Relaxed crystal structures

Tl2SnAs2O6 (P-3m1), relaxed in r2SCAN+rVV10:
{"group": "P-3m1", "cell": {"a": 5.566, "c": 6.801}, "sites": [["Tl", "2d", "1/3", "2/3", 0.3807], ["Sn", "1a", 0, 0, 0], ["As", "2d", "1/3", "2/3", 0.9331], ["O", "6i", 0.171, 0.829, 0.8125]]}

SnO2 (Pbcn), relaxed in r2SCAN+rVV10:
{"group": "Pbcn", "cell": {"a": 4.703, "b": 5.746, "c": 15.876}, "sites": [["Sn", "4c", 0, 0.4716, 0.25], ["Sn", "8d", -0.0027, 0.1529, 0.084], ["O", "8d", 0.2099, 0.1244, 0.9708], ["O", "8d", 0.2144, 0.428, 0.1381], ["O", "8d", 0.772, 0.1982, 0.1947]]}

TlAsO4 (Cmcm), relaxed in r2SCAN+rVV10:
{"group": "Cmcm", "cell": {"a": 5.698, "b": 7.963, "c": 7.236}, "sites": [["Tl", "4a", 0, 0, 0], ["As", "4c", 0, 0.3667, 0.25], ["O", "8f", 0, 0.2671, 0.0455], ["O", "8g", 0.2473, 0.4884, 0.25]]}

SnO2 (Pbcn), relaxed in r2SCAN+rVV10:
{"group": "Pbcn", "cell": {"a": 4.698, "b": 5.745, "c": 10.556}, "sites": [["Sn", "4a", 0, 0, 0], ["Sn", "4c", 0, 0.3173, 0.25], ["O", "8d", 0.2191, 0.2712, 0.0832], ["O", "8d", 0.7719, 0.0439, 0.166]]}

SnO2 (P21/c), relaxed in r2SCAN+rVV10:
{"group": "P2_1/c", "cell": {"a": 8.083, "b": 4.707, "c": 5.738, "beta": 102.52}, "sites": [["Sn", "2a", 0, 0, 0], ["Sn", "4e", 0.3348, -0.002, 0.7842], ["O", "4e", 0.1116, 0.2178, 0.7618], ["O", "4e", 0.222, 0.7738, 0.0247], ["O", "4e", 0.5527, 0.7672, 0.9108]]}

SnO2 (P21/c), relaxed in r2SCAN+rVV10:
{"group": "P2_1/c", "cell": {"a": 10.781, "b": 4.709, "c": 5.741, "beta": 101.85}, "sites": [["Sn", "4e", 0.1263, 0.9982, 0.202], ["Sn", "4e", 0.3765, -0.0018, 0.6174], ["O", "4e", 0.9559, 0.2097, 0.1074], ["O", "4e", 0.2081, 0.2137, 0.5092], ["O", "4e", 0.2929, 0.7747, 0.3098], ["O", "4e", 0.5396, 0.767, 0.6206]]}

As2O5 (P41212), relaxed in r2SCAN+rVV10:
{"group": "P4_12_12", "cell": {"a": 8.576, "c": 4.621}, "sites": [["As", "4a", 0.0981, 0.0981, 0], ["As", "4a", 0.7159, 0.7159, 0], ["O", "4a", 0.4438, 0.4438, 0], ["O", "8b", 0.2652, 0.1549, 0.2302], ["O", "8b", 0.2454, 0.9764, 0.8241]]}
